Relaxed surfaces of Nd3Au3Bi4 (I-43d)

Miller indices refer to the conventional cell with roughly a = 10.1 Å. A slab's termination, or an adsorbate's site, needn't be the most stable one. Unless it was free, the lattice is the bulk crystal's, which may come from another functional.

A (110) slab (12 Au, 16 Bi and 12 Nd atoms), relaxed in r2SCAN+rVV10:
40
Lattice="8.8436 0 0 -2.9479 8.3378 0 0 0 29.9615" pbc="T T F"
Bi 3.364 8.329 7.692
Au 5.255 2.318 8.77
Bi 2.454 3.421 8.856
Nd 4.96 5.625 8.994
Au 2.065 6.358 9.405
Nd -0.598 2.102 9.672
Bi -0.554 5.526 9.849
Nd 3.629 0.523 10.55
Au -2.196 7.762 10.468
Bi 3.844 7.726 11.345
Bi 5.383 3.524 11.404
Nd 2.228 4.703 12.15
Au -0.721 3.784 12.244
Bi 0.927 1.408 12.63
Au 3.654 2.113 13.246
Nd 6.577 6.292 13.201
Bi 0.921 7.604 13.681
Nd 6.626 1.582 14.038
Au 3.661 6.806 14.068
Bi 0.106 4.21 14.975
Bi 4.527 4.21 14.986
Nd 2.205 1.582 15.924
Au -0.761 6.806 15.894
Bi 5.343 7.604 16.281
Au 8.075 2.113 16.715
Nd 2.155 6.292 16.76
Bi 5.349 1.408 17.332
Au 3.701 3.784 17.718
Nd 6.65 4.703 17.812
Bi 0.962 3.524 18.557
Bi -0.578 7.726 18.617
Nd 8.051 0.523 19.412
Au 2.226 7.762 19.494
Bi 3.868 5.526 20.113
Nd 3.824 2.102 20.29
Au 6.486 6.358 20.557
Nd 0.538 5.625 20.968
Bi 6.876 3.421 21.105
Au 0.833 2.318 21.191
Bi -1.058 8.329 22.27

A (110) slab (12 Au, 16 Bi and 12 Nd atoms), relaxed in r2SCAN+rVV10 with the first 15 atoms held:
40
Lattice="8.8436 0 0 -2.9479 8.3378 0 0 0 29.0589" pbc="T T F"
Au -0.737 3.648 12.273
Nd 2.211 4.69 12.273
Bi 0.952 1.346 12.649
Au 3.685 2.084 13.176
Nd -2.211 6.253 13.176
Bi 0.952 7.6 13.702
Nd 6.633 1.563 14.078
Au 3.685 6.774 14.078
Bi 0.092 4.169 14.981
Bi 4.514 4.169 14.981
Nd 2.211 1.563 15.883
Au -0.737 6.774 15.883
Bi 5.374 7.6 16.259
Au -0.737 2.084 16.786
Nd 2.211 6.253 16.786
Bi -2.7 8.225 7.541
Bi 3.058 8.264 7.47
Au 5.207 2.263 8.76
Bi 2.464 3.422 8.93
Nd 5.021 5.562 9.004
Au 2.147 6.297 9.461
Nd -0.659 2.134 9.643
Bi -0.521 5.5 9.989
Au -2.177 7.821 10.394
Nd 3.632 0.47 10.529
Bi 5.384 3.504 11.416
Bi 3.886 7.71 11.382
Bi 5.384 1.346 17.383
Au 3.792 3.777 17.702
Nd 6.686 4.643 17.687
Bi 1.077 3.413 18.468
Bi -0.508 7.731 18.766
Nd 8.116 0.63 19.511
Au 2.244 7.78 19.636
Bi 3.87 5.545 20.113
Nd 3.829 2.153 20.296
Au 6.574 6.131 20.258
Nd 0.601 5.206 20.887
Bi 6.789 3.373 21.191
Au 1.067 2.233 21.495

A (211) slab (18 Au, 24 Bi and 18 Nd atoms), relaxed in r2SCAN+rVV10 with the first 20 atoms held:
60
Lattice="8.8436 0 0 0 14.4415 0 0 0 27.2016" pbc="T T F"
Bi 8.322 1.279 11.929
Bi 3.9 5.942 11.929
Nd 5.159 2.708 12.146
Nd 0.737 4.513 12.146
Au 2.211 1.805 12.667
Au 6.633 5.416 12.667
Nd 2.211 9.026 12.667
Nd 6.633 12.636 12.667
Au 8.107 9.929 13.188
Au 3.685 11.734 13.188
Bi 5.374 9.552 14.013
Bi 0.952 12.11 14.013
Bi 3.9 0 14.144
Bi 8.322 7.221 14.144
Au 6.633 0.903 14.23
Au 2.211 6.318 14.23
Bi 3.04 3.61 14.752
Bi 7.462 3.61 14.752
Nd 0.737 0.903 15.273
Nd 5.159 6.318 15.273
Bi 5.044 8.477 7.453
Bi 0.622 13.185 7.453
Au 7.685 8.614 8.344
Nd 2.137 10.163 8.328
Nd 6.559 11.499 8.328
Au 3.263 13.048 8.344
Nd 8.269 1.741 8.751
Nd 3.847 5.479 8.751
Au 5.35 2.732 9.136
Au 0.928 4.489 9.136
Bi 2.58 2.271 9.577
Bi 7.001 4.95 9.577
Bi 0.995 7.283 9.669
Bi 5.417 14.379 9.669
Au 3.777 8.166 10.082
Au 8.199 13.496 10.082
Bi 8.793 10.762 10.58
Bi 4.372 10.9 10.58
Nd 6.621 8.117 11.165
Nd 2.199 13.546 11.165
Bi 2.489 8.517 16.029
Bi 6.911 13.145 16.029
Nd 8.229 9.986 16.327
Nd 3.807 11.676 16.327
Nd 5.12 1.811 16.803
Nd 0.698 5.409 16.803
Au 5.427 8.98 16.782
Au 1.006 12.682 16.782
Au 2.147 2.679 17.379
Au 6.569 4.542 17.379
Bi 8.213 2.297 18.227
Bi 3.791 4.924 18.227
Au 0.546 8.159 18.367
Au 4.968 13.503 18.367
Bi 2.367 0.135 18.537
Bi 6.789 7.086 18.537
Nd 3.603 8.333 19.023
Nd 8.025 13.329 19.023
Bi 5.931 10.768 19.069
Bi 1.509 10.894 19.069

A (100) slab (12 Au, 16 Bi and 12 Nd atoms), relaxed in r2SCAN+rVV10:
40
Lattice="10.2117 0 0 0 10.2117 0 0 0 25.7317" pbc="T T F"
Nd 4.128 0.186 8.234
Bi 3.501 3.353 8.443
Au 1.157 4.797 8.39
Bi 6.952 1.504 8.576
Au 5.23 7.665 8.896
Bi 9.067 6.103 9.184
Nd 10.023 2.267 9.286
Bi 0.945 9.361 9.269
Au 7.658 3.857 10.25
Nd 2.664 6.555 10.309
Au 2.49 1.372 10.383
Nd 7.647 8.984 10.377
Bi 6.011 5.952 11.237
Au 0.002 7.618 11.406
Bi 4.194 9.444 11.42
Nd 5.135 2.569 11.489
Bi 1.555 3.479 12.027
Bi 8.52 1.734 12.102
Au 3.765 5.088 12.778
Nd 8.958 5.136 12.791
Nd 1.254 0.03 12.941
Au 6.447 10.194 12.954
Bi 1.692 6.84 13.63
Bi 8.656 8.585 13.705
Nd 5.077 7.675 14.242
Au 10.21 2.513 14.326
Bi 6.017 4.338 14.312
Bi 4.201 0.847 14.495
Au 7.722 6.478 15.348
Nd 7.548 1.45 15.423
Nd 2.564 3.878 15.355
Au 2.553 8.962 15.482
Nd 0.189 7.373 16.445
Bi 1.145 0.997 16.548
Bi 9.267 4.255 16.463
Au 4.982 2.559 16.836
Bi 3.26 6.61 17.156
Bi 6.711 8.459 17.289
Au 9.055 9.902 17.341
Nd 6.083 5.291 17.498

A (111) slab (24 Au, 32 Bi and 24 Nd atoms), relaxed in r2SCAN+rVV10 with the first 30 atoms held:
80
Lattice="14.4415 0 0 7.2208 12.5067 0 0 0 26.6666" pbc="T T F"
Bi 7.221 4.169 11.537
Au 15.344 2.606 12.182
Nd 15.344 5.732 12.182
Nd 11.734 8.859 12.182
Au 9.026 10.422 12.182
Nd 16.247 10.422 12.182
Au 18.954 11.986 12.182
Bi 9.552 1.346 12.397
Bi 3.61 3.561 12.397
Bi 8.499 7.6 12.397
Bi 0 0 13.011
Nd 6.318 1.563 13.656
Nd 9.929 4.69 13.656
Nd 5.416 6.253 13.656
Au 12.636 6.253 13.656
Au 17.149 7.817 13.656
Au 13.539 10.943 13.656
Bi 13.163 3.431 13.871
Bi 19.331 9.684 13.871
Bi 10.831 11.899 13.871
Bi 14.442 8.338 14.485
Nd 11.734 0.521 15.13
Nd 1.805 2.084 15.13
Au 9.026 2.084 15.13
Au 4.513 3.648 15.13
Au 8.123 6.774 15.13
Nd 8.123 9.901 15.13
Bi 16.773 5.515 15.345
Bi 10.831 7.73 15.345
Bi 15.72 11.768 15.345
Bi 5.197 1.768 7.741
Bi 10.312 3.616 7.741
Bi 6.154 7.122 7.741
Au 2.736 0.5 7.806
Au 12.641 2.119 7.806
Au 6.286 9.888 7.806
Nd 13.303 5.301 8.235
Nd 17.641 8.87 8.235
Nd 12.381 10.843 8.235
Bi 0 0 8.322
Au 16.214 6.185 9.171
Au 11.691 7.879 9.171
Au 15.42 10.949 9.171
Nd 8.187 1.486 9.321
Bi 15.623 3.377 9.317
Nd 4.414 4.673 9.321
Nd 9.061 6.347 9.321
Bi 9.554 9.795 9.317
Bi 18.147 11.842 9.317
Bi 14.442 8.338 9.686
Au 5.4 2.086 10.632
Au 9.935 3.633 10.632
Au 6.328 6.787 10.632
Nd 2.673 0.547 10.749
Nd 12.631 2.041 10.749
Nd 6.358 9.918 10.749
Bi 11.993 5.556 11.007
Bi 18.075 7.608 11.007
Bi 13.257 11.849 11.007
Bi 7.221 4.169 16.076
Nd 13.478 5.612 16.528
Nd 17.284 8.866 16.528
Nd 12.563 10.535 16.528
Au 13.566 2.474 16.63
Au 19.957 10.511 16.63
Au 9.802 12.028 16.63
Bi 4.845 1.427 17.089
Bi 10.783 3.482 17.089
Bi 6.034 7.597 17.089
Bi 0 0 17.696
Nd 8.277 1.29 17.829
Nd 4.199 4.693 17.829
Nd 9.185 6.523 17.829
Au 15.997 6.501 18.038
Au 12.073 7.909 18.038
Au 15.254 10.603 18.038
Bi 15.638 3.581 18.308
Bi 9.724 9.68 18.308
Bi 17.963 11.752 18.308
Bi 14.442 8.338 19.383

A (332) slab (30 Au, 40 Bi and 30 Nd atoms), relaxed in r2SCAN+rVV10 with the first 36 atoms held:
100
Lattice="14.4415 0 0 0 16.9342 0 0 0 26.2923" pbc="T T F"
Au 5.416 3.464 11.298
Nd 12.636 3.464 11.298
Nd 1.805 11.931 11.298
Au 9.026 11.931 11.298
Nd 2.708 1.924 11.57
Nd 11.734 10.391 11.57
Bi 7.221 5.661 11.751
Bi 7.221 14.128 11.751
Bi 5.942 0.722 12.001
Bi 8.499 9.189 12.001
Nd 0.903 7.312 12.114
Nd 13.539 15.78 12.114
Au 0.903 4.234 12.659
Bi 3.61 5.212 12.704
Au 13.539 12.701 12.659
Bi 10.831 13.679 12.704
Bi 9.552 3.031 13.089
Bi 4.889 11.498 13.089
Au 11.734 1.155 13.203
Au 2.708 9.622 13.203
Nd 5.416 8.082 13.475
Au 12.636 8.082 13.475
Au 1.805 16.549 13.475
Nd 9.026 16.549 13.475
Nd 9.929 6.543 13.747
Nd 4.513 15.01 13.747
Bi 0 1.812 13.929
Bi 0 10.279 13.929
Bi 13.163 5.34 14.178
Bi 1.279 13.807 14.178
Nd 6.318 3.464 14.291
Nd 8.123 11.931 14.291
Au 6.318 0.385 14.836
Au 8.123 8.852 14.836
Bi 3.61 1.363 14.881
Bi 10.831 9.83 14.881
Bi 10.321 4.585 8.096
Bi 4.121 13.052 8.096
Nd 13.257 6.423 8.341
Nd 1.184 14.89 8.341
Au 12.738 3.259 8.355
Au 1.703 11.726 8.355
Bi 5.053 2.572 8.524
Bi 9.388 11.039 8.524
Au 2.758 0.952 8.716
Au 11.684 9.419 8.716
Bi 14.373 1.024 9.048
Bi 0.069 9.491 9.048
Au 1.72 7.217 9.301
Au 12.722 15.684 9.301
Nd 9.173 7.57 9.358
Nd 5.269 16.037 9.358
Bi 1.118 4.471 9.617
Nd 4.424 5.744 9.621
Bi 13.323 12.938 9.617
Nd 10.017 14.211 9.621
Nd 8.132 2.582 10.016
Nd 6.31 11.049 10.016
Au 6.317 8.009 10.279
Au 8.124 16.476 10.279
Bi 10.815 0.597 10.396
Bi 3.626 9.064 10.396
Au 9.913 4.924 10.938
Au 4.529 13.391 10.938
Bi 11.946 6.955 11.023
Bi 2.496 15.422 11.023
Bi 2.344 7.605 15.205
Bi 12.097 16.072 15.205
Au 4.626 5.709 15.287
Au 9.815 14.176 15.287
Nd 1.814 4.253 15.635
Nd 12.628 12.72 15.635
Au 9.031 4.287 15.688
Au 5.41 12.754 15.688
Nd 11.71 2.784 15.876
Nd 2.731 11.251 15.876
Bi 7.281 6.448 16.254
Bi 7.16 14.915 16.254
Nd 13.477 7.977 16.406
Nd 0.964 16.444 16.406
Bi 8.381 1.553 16.613
Bi 6.061 10.02 16.613
Au 13.605 4.912 17.084
Au 0.836 13.379 17.084
Bi 10.847 6.022 17.207
Bi 3.594 14.489 17.207
Nd 5.22 0.664 17.535
Nd 9.222 9.131 17.535
Au 2.337 2.038 17.572
Bi 4.722 3.958 17.65
Au 12.104 10.505 17.572
Bi 9.72 12.425 17.65
Au 12.796 0.53 17.66
Au 1.646 8.997 17.66
Nd 4.297 7.254 17.763
Nd 10.145 15.721 17.763
Bi 1.26 6.211 18.532
Bi 13.181 14.678 18.532
Bi 14.258 2.635 18.664
Bi 0.183 11.102 18.664

A (310) slab (24 Au, 32 Bi and 24 Nd atoms), relaxed in r2SCAN+rVV10 with the first 28 atoms held:
80
Lattice="10.2117 0 0 -5.1058 16.1461 0 0 0 28.4369" pbc="T T F"
Nd 2.553 2.018 12.604
Nd 5.106 6.055 12.604
Bi 9.308 1.043 12.671
Bi 6.755 9.116 12.671
Bi 0.904 11.773 12.772
Au -3.829 15.339 13.007
Nd 1.276 15.339 13.007
Bi 6.01 2.758 13.243
Bi 1.649 5.416 13.344
Bi 4.202 13.489 13.344
Nd 0 8.477 13.411
Nd -2.553 12.513 13.411
Au 7.659 6.862 14.218
Au 5.106 10.899 14.218
Bi 3.457 8.544 14.387
Nd -1.276 4.037 14.622
Au 3.829 4.037 14.622
Bi -1.649 15.675 14.858
Au 7.659 1.211 15.026
Au 0 13.321 15.026
Nd 2.553 11.706 15.833
Nd 5.106 15.742 15.833
Bi 1.649 2.657 15.9
Bi -0.904 10.73 15.9
Bi 6.01 5.315 16.001
Au 1.276 8.88 16.237
Nd 6.382 8.88 16.237
Bi 6.01 12.446 16.472
Bi 8.325 5.175 7.744
Au -2.626 14.161 8.09
Bi 3.37 12.56 8.325
Au -0.375 7.331 8.361
Nd 3.569 0.688 8.576
Au 8.909 0.749 8.726
Au 4.595 10.008 8.683
Bi 4.125 7.321 9.241
Bi 0.901 2.307 9.266
Bi 1.477 15.552 9.284
Nd -0.073 12.59 9.525
Nd 7.373 8.508 9.577
Au 6.359 5.666 9.77
Bi 0.888 9.32 9.839
Bi 4.231 3.716 9.915
Nd 1.389 5.535 9.926
Bi -3.444 11.75 9.863
Nd 5.319 14.7 10.149
Nd 7.618 2.921 10.309
Au 2.567 13.368 10.943
Au 5.154 1.205 11.057
Bi -1.637 14.978 11.219
Au -1.274 10.471 11.402
Nd 3.812 10.568 11.405
Bi -1.632 5.97 11.615
Au 2.595 7.729 11.706
Au 0.035 3.567 11.814
Bi -0.864 6.996 16.484
Bi 1.646 15.093 16.492
Nd 5.051 2.006 16.617
Nd 2.638 6.018 16.817
Au 0.065 4.474 17.41
Au 2.521 0.338 17.51
Bi 8.636 2.133 17.711
Au 3.819 13.764 17.815
Nd -1.322 13.783 17.857
Bi 3.395 9.064 18.116
Au 5.217 6.946 18.317
Au -2.514 10.795 18.255
Nd 7.709 5.392 18.901
Nd -0.074 8.958 18.985
Au 6.281 2.626 19.195
Nd 1.671 2.66 19.317
Bi 1.466 12.682 19.299
Bi -4.336 15.055 19.427
Nd 4.984 11.545 19.486
Nd 2.333 15.795 19.527
Bi 4.305 4.554 19.636
Bi 4.272 0.604 19.85
Bi 0.717 5.821 19.859
Bi 6.86 8.746 19.987
Au 2.293 10.3 20.397

A (321) slab (24 Au, 32 Bi and 24 Nd atoms), relaxed in r2SCAN+rVV10 with the first 35 atoms held:
80
Lattice="8.8436 0 0 -2.9479 22.0598 0 0 0 26.1809" pbc="T T F"
Bi 5.374 6.91 11.029
Au 5.159 0.985 11.171
Nd 3.685 3.742 11.171
Au 0.737 2.757 11.513
Nd 2.211 8.272 11.513
Nd 3.685 13.787 11.513
Bi 1.566 16.545 11.513
Bi 5.988 16.545 11.513
Au 5.159 19.302 11.513
Bi 2.426 20.205 11.598
Bi 2.426 0.46 11.911
Au -0.737 7.288 11.854
Nd 6.633 10.045 11.854
Bi 0.952 11.489 11.911
Bi 6.848 2.971 12.394
Au 3.685 10.833 12.536
Nd -0.737 19.105 12.536
Bi 0.952 5.236 12.962
Au 3.685 6.106 13.218
Nd -0.737 14.378 13.218
Bi 5.374 21.091 13.759
Au 5.159 15.166 13.901
Nd 3.685 17.924 13.901
Nd 5.159 0.394 14.242
Nd 6.633 5.909 14.242
Bi 0.092 8.666 14.242
Bi 4.514 8.666 14.242
Au -0.737 11.424 14.242
Au 0.737 16.939 14.242
Bi 5.374 12.327 14.327
Nd 0.737 2.167 14.583
Bi 3.9 3.611 14.64
Bi 2.426 14.641 14.64
Au -0.737 21.469 14.583
Bi -1.996 17.152 15.123
Bi 2.245 14.662 8.064
Nd 5.048 7.916 8.164
Au -2.23 21.965 8.173
Bi 2.452 5.965 8.514
Bi 6.002 2.081 8.594
Au 2.212 8.846 8.629
Bi 1.484 2.561 8.65
Nd 0.808 11.638 8.694
Au 5.274 4.844 8.891
Bi -0.5 8.215 8.853
Au 6.751 10.511 8.888
Bi -2.237 19.279 8.966
Nd 0.641 21.861 8.961
Au 4.866 15.166 9.096
Nd -0.631 16.274 9.063
Nd 3.525 17.827 9.316
Bi 3.981 10.894 9.46
Au 0.748 18.885 9.455
Nd -0.615 4.865 9.795
Bi 6.865 13.194 9.873
Au 0.791 13.997 10.531
Nd 8.074 0.251 10.664
Au 6.776 2.921 15.258
Nd 2.173 11.191 15.258
Bi 0.927 19.4 15.803
Nd 2.192 6.584 15.916
Au 3.623 20.229 15.941
Nd 6.647 10.051 16.575
Au -0.802 7.222 16.67
Bi -0.468 13.092 16.668
Nd -2.316 19.947 16.811
Au 1.962 3.637 16.863
Nd 5.408 14.68 16.901
Au 3.641 9.24 17.053
Nd 0.88 16.257 17.141
Bi 2.597 0.705 17.188
Bi 6.978 0.741 17.2
Bi 8.152 4.497 17.333
Au 2.497 13.424 17.25
Bi 5.279 6.791 17.398
Bi 3.916 17.748 17.486
Nd 4.969 3.273 17.616
Bi 0.915 9.172 17.848
Au -1.845 17.008 18.16
Bi 4.301 11.691 18.412

A (321) slab (24 Au, 32 Bi and 24 Nd atoms), relaxed in r2SCAN+rVV10 with the first 35 atoms held:
80
Lattice="8.8436 0 0 -2.9479 22.0598 0 0 0 26.1809" pbc="T T F"
Bi 5.374 6.91 11.029
Au 5.159 0.985 11.171
Nd 3.685 3.742 11.171
Au 0.737 2.757 11.513
Nd 2.211 8.272 11.513
Nd 3.685 13.787 11.513
Bi 1.566 16.545 11.513
Bi 5.988 16.545 11.513
Au 5.159 19.302 11.513
Bi 2.426 20.205 11.598
Bi 2.426 0.46 11.911
Au -0.737 7.288 11.854
Nd 6.633 10.045 11.854
Bi 0.952 11.489 11.911
Bi 6.848 2.971 12.394
Au 3.685 10.833 12.536
Nd -0.737 19.105 12.536
Bi 0.952 5.236 12.962
Au 3.685 6.106 13.218
Nd -0.737 14.378 13.218
Bi 5.374 21.091 13.759
Au 5.159 15.166 13.901
Nd 3.685 17.924 13.901
Nd 5.159 0.394 14.242
Nd 6.633 5.909 14.242
Bi 0.092 8.666 14.242
Bi 4.514 8.666 14.242
Au -0.737 11.424 14.242
Au 0.737 16.939 14.242
Bi 5.374 12.327 14.327
Nd 0.737 2.167 14.583
Bi 3.9 3.611 14.64
Bi 2.426 14.641 14.64
Au -0.737 21.469 14.583
Bi -1.996 17.152 15.123
Bi 2.24 14.664 8.069
Nd 5.049 7.932 8.169
Au -2.251 21.967 8.174
Bi 2.446 5.965 8.492
Bi 5.976 2.087 8.588
Bi 1.461 2.565 8.643
Au 2.214 8.845 8.63
Nd 0.82 11.638 8.695
Au 5.243 4.848 8.876
Bi -0.496 8.207 8.875
Au 6.77 10.518 8.895
Bi -2.248 19.279 8.959
Nd 0.621 21.86 8.961
Au 4.858 15.188 9.101
Nd -0.627 16.284 9.056
Nd 3.518 17.844 9.314
Au 0.744 18.892 9.44
Bi 3.988 10.892 9.46
Nd -0.639 4.859 9.801
Bi 6.861 13.206 9.853
Au 0.779 14 10.532
Nd 8.071 0.25 10.674
Au 6.775 2.947 15.247
Nd 2.176 11.19 15.265
Bi 0.925 19.396 15.802
Nd 2.187 6.566 15.917
Au 3.613 20.232 15.948
Nd 6.629 10.063 16.578
Au -0.826 7.226 16.651
Bi -0.464 13.093 16.677
Nd -2.322 19.984 16.805
Au 1.954 3.612 16.88
Nd 5.399 14.677 16.901
Au 3.632 9.212 17.066
Nd 0.861 16.248 17.139
Bi 2.663 0.696 17.179
Bi 7.098 0.754 17.161
Au 2.509 13.426 17.249
Bi 8.151 4.501 17.321
Bi 5.276 6.795 17.444
Bi 3.917 17.748 17.476
Nd 4.967 3.205 17.611
Bi 0.899 9.18 17.817
Au -1.862 17.019 18.149
Bi 4.287 11.669 18.428

A (411) slab (30 Au, 40 Bi and 30 Nd atoms), relaxed in r2SCAN+rVV10 with the first 35 atoms held:
100
Lattice="14.4415 0 0 -7.2208 15.3175 0 0 0 27.6799" pbc="T T F"
Au 1.805 1.276 11.671
Nd 9.026 1.276 11.671
Au 0.903 5.957 11.972
Nd -4.513 13.616 11.972
Bi 7.221 4.308 12.348
Au 11.734 0 12.574
Bi 12.11 2.854 12.624
Nd 6.318 7.659 12.574
Bi 8.499 10.513 12.624
Bi 3.61 5.301 12.699
Au -1.805 12.339 12.875
Nd 5.416 12.339 12.875
Au 6.318 1.702 13.176
Nd -2.708 9.361 13.176
Bi 0 0.053 13.552
Nd 0.903 3.404 13.777
Bi -1.279 6.258 13.827
Au 2.708 11.063 13.777
Bi 2.332 13.917 13.827
Bi 3.61 1.046 13.903
Nd 1.805 8.084 14.078
Au 9.026 8.084 14.078
Nd 9.929 5.106 14.379
Au 8.123 12.765 14.379
Bi 0 11.116 14.755
Bi 8.499 2.003 15.031
Au 4.513 6.808 14.981
Bi 4.889 9.662 15.031
Nd -0.903 14.467 14.981
Bi -3.61 12.109 15.106
Au -1.805 3.829 15.282
Nd 5.416 3.829 15.282
Nd 11.734 0.851 15.582
Au -0.903 8.51 15.582
Bi 7.221 6.861 15.959
Bi 1.298 12.52 7.494
Bi 5.156 4.357 7.779
Au 5.082 14.119 8.032
Au 4.359 1.631 8.089
Bi 7.222 1.836 8.309
Nd -1.783 14.076 8.329
Nd 4.202 11.231 8.741
Bi 2.121 0.2 8.811
Bi 10.616 2.811 8.808
Bi 6.026 8.023 8.84
Au -1.126 3.286 8.926
Au 1.223 10.165 8.944
Nd 8.039 4.964 9.066
Au -4.466 12.775 9.143
Nd 8.967 9.785 9.564
Au 0.827 14.396 9.626
Bi 7.178 12.643 9.651
Nd 2.852 6.887 9.752
Bi -2.282 11.237 10.009
Bi 1.36 3.775 10.084
Nd 13.56 0.6 10.227
Au -2.736 8.458 10.27
Bi 3.471 13.955 10.34
Au 5.402 5.578 10.41
Nd -1.839 5.518 10.705
Nd 4.515 2.615 10.846
Au 6.251 10.15 10.844
Bi 0.029 8.486 10.899
Au 9.932 4.145 11.326
Bi 9.551 7.014 11.331
Nd 0.868 11.905 11.41
Bi 3.525 9.61 11.458
Bi -1.292 14.788 11.458
Au 2.693 2.483 16.121
Nd 8.091 10.243 16.15
Bi 2.367 5.396 16.189
Bi 5.938 13.019 16.209
Bi -3.546 7.86 16.455
Nd -5.424 14.826 16.492
Au 1.785 14.769 16.529
Au 8.154 4.297 16.751
Nd 2.749 11.88 16.803
Bi 0.097 2.625 17.337
Nd -0.706 5.93 17.288
Au -2.706 13.697 17.369
Nd -1.816 10.811 17.546
Bi 4.852 1.201 17.619
Au 5.385 10.439 17.634
Bi 10.884 3.794 17.708
Bi 1.117 8.759 17.671
Au 13.481 0.102 17.929
Nd 4.383 7.586 18.057
Nd 8.15 1.702 18.322
Au 9.825 9.64 18.416
Bi -0.128 13.817 18.568
Nd 8.724 6.614 18.678
Nd 3.093 3.69 18.832
Bi 6.149 4.679 18.909
Bi -4.826 12.4 18.918
Bi 3.552 14.805 18.857
Au 0.951 11.289 18.993
Au 1.899 6.309 19.413
Nd 6.114 12.674 19.433
Bi 7.187 9.439 19.637
Bi 3.642 10.422 19.909

A (411) slab (30 Au, 40 Bi and 30 Nd atoms), relaxed in r2SCAN+rVV10 with the first 35 atoms held:
100
Lattice="14.4415 0 0 -7.2208 15.3175 0 0 0 27.6799" pbc="T T F"
Au 1.805 1.276 11.671
Nd 9.026 1.276 11.671
Au 0.903 5.957 11.972
Nd -4.513 13.616 11.972
Bi 7.221 4.308 12.348
Au 11.734 0 12.574
Bi 12.11 2.854 12.624
Nd 6.318 7.659 12.574
Bi 8.499 10.513 12.624
Bi 3.61 5.301 12.699
Au -1.805 12.339 12.875
Nd 5.416 12.339 12.875
Au 6.318 1.702 13.176
Nd -2.708 9.361 13.176
Bi 0 0.053 13.552
Nd 0.903 3.404 13.777
Bi -1.279 6.258 13.827
Au 2.708 11.063 13.777
Bi 2.332 13.917 13.827
Bi 3.61 1.046 13.903
Nd 1.805 8.084 14.078
Au 9.026 8.084 14.078
Nd 9.929 5.106 14.379
Au 8.123 12.765 14.379
Bi 0 11.116 14.755
Bi 8.499 2.003 15.031
Au 4.513 6.808 14.981
Bi 4.889 9.662 15.031
Nd -0.903 14.467 14.981
Bi -3.61 12.109 15.106
Au -1.805 3.829 15.282
Nd 5.416 3.829 15.282
Nd 11.734 0.851 15.582
Au -0.903 8.51 15.582
Bi 7.221 6.861 15.959
Bi 1.3 12.524 7.495
Bi 5.1 4.42 7.784
Au 5.051 14.11 8.042
Au 4.336 1.673 8.08
Bi 7.197 1.824 8.333
Nd -1.779 14.113 8.327
Nd 4.195 11.216 8.747
Bi 2.121 0.208 8.814
Bi 10.609 2.794 8.812
Bi 6.03 8.023 8.843
Au -1.134 3.286 8.929
Au 1.217 10.159 8.929
Nd 8.021 4.94 9.055
Au -4.457 12.783 9.143
Nd 8.968 9.791 9.564
Bi 7.181 12.646 9.642
Au 0.834 14.409 9.616
Nd 2.857 6.871 9.732
Bi -2.275 11.242 10.009
Bi 1.354 3.771 10.09
Nd 13.559 0.595 10.223
Au -2.739 8.464 10.277
Au 5.407 5.585 10.424
Bi 3.466 13.937 10.357
Nd -1.839 5.521 10.706
Nd 4.523 2.614 10.84
Au 6.251 10.153 10.842
Bi 0.031 8.481 10.891
Au 9.93 4.145 11.322
Bi 9.544 7.013 11.319
Nd 0.865 11.898 11.399
Bi 3.524 9.6 11.462
Bi -1.286 14.784 11.461
Au 2.691 2.485 16.119
Nd 8.094 10.243 16.148
Bi 2.366 5.399 16.194
Bi 5.942 13.017 16.212
Bi -3.546 7.862 16.469
Nd -5.423 14.83 16.488
Au 1.786 14.776 16.531
Au 8.154 4.297 16.748
Nd 2.754 11.89 16.791
Bi 0.098 2.625 17.339
Nd -0.71 5.928 17.29
Au -2.707 13.697 17.371
Nd -1.837 10.806 17.547
Bi 4.851 1.198 17.612
Au 5.388 10.44 17.63
Bi 10.88 3.792 17.707
Bi 1.123 8.747 17.675
Au 13.484 0.099 17.927
Nd 4.393 7.584 18.062
Nd 8.136 1.707 18.325
Au 9.808 9.638 18.431
Bi -0.124 13.819 18.569
Nd 8.725 6.613 18.679
Nd 3.096 3.689 18.833
Bi 6.152 4.673 18.909
Bi -4.829 12.402 18.914
Bi 3.555 14.816 18.859
Au 0.926 11.277 18.96
Au 1.904 6.304 19.418
Nd 6.112 12.671 19.437
Bi 7.165 9.421 19.643
Bi 3.647 10.431 19.9

A (110) slab (6 Au, 8 Bi and 6 Nd atoms), relaxed in RPBE:
20
Lattice="9.0352 0 0 -3.0117 8.5185 0 0 0 22.8972" pbc="T T F"
Bi 5.368 4.089 7.907
Au -0.951 3.697 8.774
Bi 0.999 1.336 8.926
Nd 2.132 4.519 9.134
Au 3.984 1.954 9.279
Nd -2.218 6.518 9.833
Bi 1.046 7.722 9.9
Au 3.851 7.022 10.419
Nd 6.81 1.534 10.779
Bi 4.581 4.199 11.276
Bi 0.063 4.199 11.621
Nd 2.293 1.534 12.118
Au -0.666 7.022 12.478
Bi 5.564 7.722 12.997
Nd 2.3 6.518 13.064
Au -0.534 1.954 13.618
Nd 6.649 4.519 13.763
Bi 5.517 1.336 13.972
Au 3.566 3.697 14.123
Bi 0.851 4.089 14.99

A (110) slab with C added as an adsorbate (6 Au, 8 Bi, 1 C and 6 Nd atoms), relaxed in RPBE with the first 11 atoms held:
21
Lattice="9.0352 0 0 -3.0117 8.5185 0 0 0 22.8972" pbc="T T F"
Bi 5.368 4.089 6.657
Au -0.951 3.697 7.524
Bi 0.999 1.336 7.676
Nd 2.132 4.519 7.884
Au 3.984 1.954 8.029
Nd -2.218 6.518 8.583
Bi 1.046 7.722 8.65
Au 3.851 7.022 9.169
Nd 6.81 1.534 9.529
Bi 4.581 4.199 10.026
Bi 0.063 4.199 10.371
Nd 2.298 1.567 10.845
Au -0.718 7.152 11.244
Bi 5.507 7.727 11.656
Nd 2.274 6.421 11.886
Au -0.519 1.946 12.443
C 0.045 5.506 12.499
Nd 6.765 4.579 12.583
Bi 5.506 1.319 12.716
Au 3.57 3.619 12.906
Bi 0.915 3.928 13.989
